Relaxed crystal structures

ScBeGa (P63/mmc), relaxed in r2SCAN:
{"group": "P6_3/mmc", "cell": {"a": 4.037, "c": 6.575}, "sites": [["Sc", "2a", 0, 0, 0], ["Be", "2c", "1/3", "2/3", 0.25], ["Ga", "2d", "1/3", "2/3", 0.75]]}

ZrBeGa (P63/mmc), relaxed in r2SCAN:
{"group": "P6_3/mmc", "cell": {"a": 3.993, "c": 6.648}, "sites": [["Zr", "2a", 0, 0, 0], ["Be", "2c", "1/3", "2/3", 0.25], ["Ga", "2d", "1/3", "2/3", 0.75]]}

LiSc2Ga3 (P63/mmc), relaxed in r2SCAN:
{"group": "P6_3/mmc", "cell": {"a": 4.324, "c": 13.097}, "sites": [["Sc", "4e", 0, 0, 0.1313], ["Ga", "4f", "1/3", "2/3", -0.0158], ["Li", "2c", "1/3", "2/3", 0.25], ["Ga", "2d", "1/3", "2/3", 0.75]]}

ScBeGa (P63/mmc), relaxed in r2SCAN:
{"group": "P6_3/mmc", "cell": {"a": 4.036, "c": 13.168}, "sites": [["Sc", "2a", 0, 0, 0], ["Sc", "2b", 0, 0, 0.25], ["Ga", "4f", "1/3", "2/3", 0.1239], ["Be", "4f", "1/3", "2/3", 0.6241]]}

LiGa (P63/mmc), relaxed in r2SCAN:
{"group": "P6_3/mmc", "cell": {"a": 4.265, "c": 8.582}, "sites": [["Ga", "2b", 0, 0, 0.25], ["Ga", "2c", "1/3", "2/3", 0.25], ["Li", "4f", "1/3", "2/3", 0.5828]]}

Li2GaGe (P63/mmc), relaxed in r2SCAN:
{"group": "P6_3/mmc", "cell": {"a": 4.397, "c": 8.249}, "sites": [["Ga", "2b", 0, 0, 0.25], ["Ge", "2c", "1/3", "2/3", 0.25], ["Li", "4f", "1/3", "2/3", 0.5747]]}

Li2InGa (P63/mmc), relaxed in r2SCAN:
{"group": "P6_3/mmc", "cell": {"a": 4.548, "c": 8.607}, "sites": [["In", "2b", 0, 0, 0.25], ["Ga", "2c", "1/3", "2/3", 0.25], ["Li", "4f", "1/3", "2/3", 0.5767]]}

LiGa (P63/mmc), relaxed in r2SCAN:
{"group": "P6_3/mmc", "cell": {"a": 4.372, "c": 7.421}, "sites": [["Ga", "4f", "1/3", "2/3", 0.0746], ["Li", "2b", 0, 0, 0.25], ["Li", "2d", "1/3", "2/3", 0.75]]}

ScZnGa (P63/mmc), relaxed in r2SCAN:
{"group": "P6_3/mmc", "cell": {"a": 4.265, "c": 6.592}, "sites": [["Sc", "2a", 0, 0, 0], ["Zn", "2c", "1/3", "2/3", 0.25], ["Ga", "2d", "1/3", "2/3", 0.75]]}
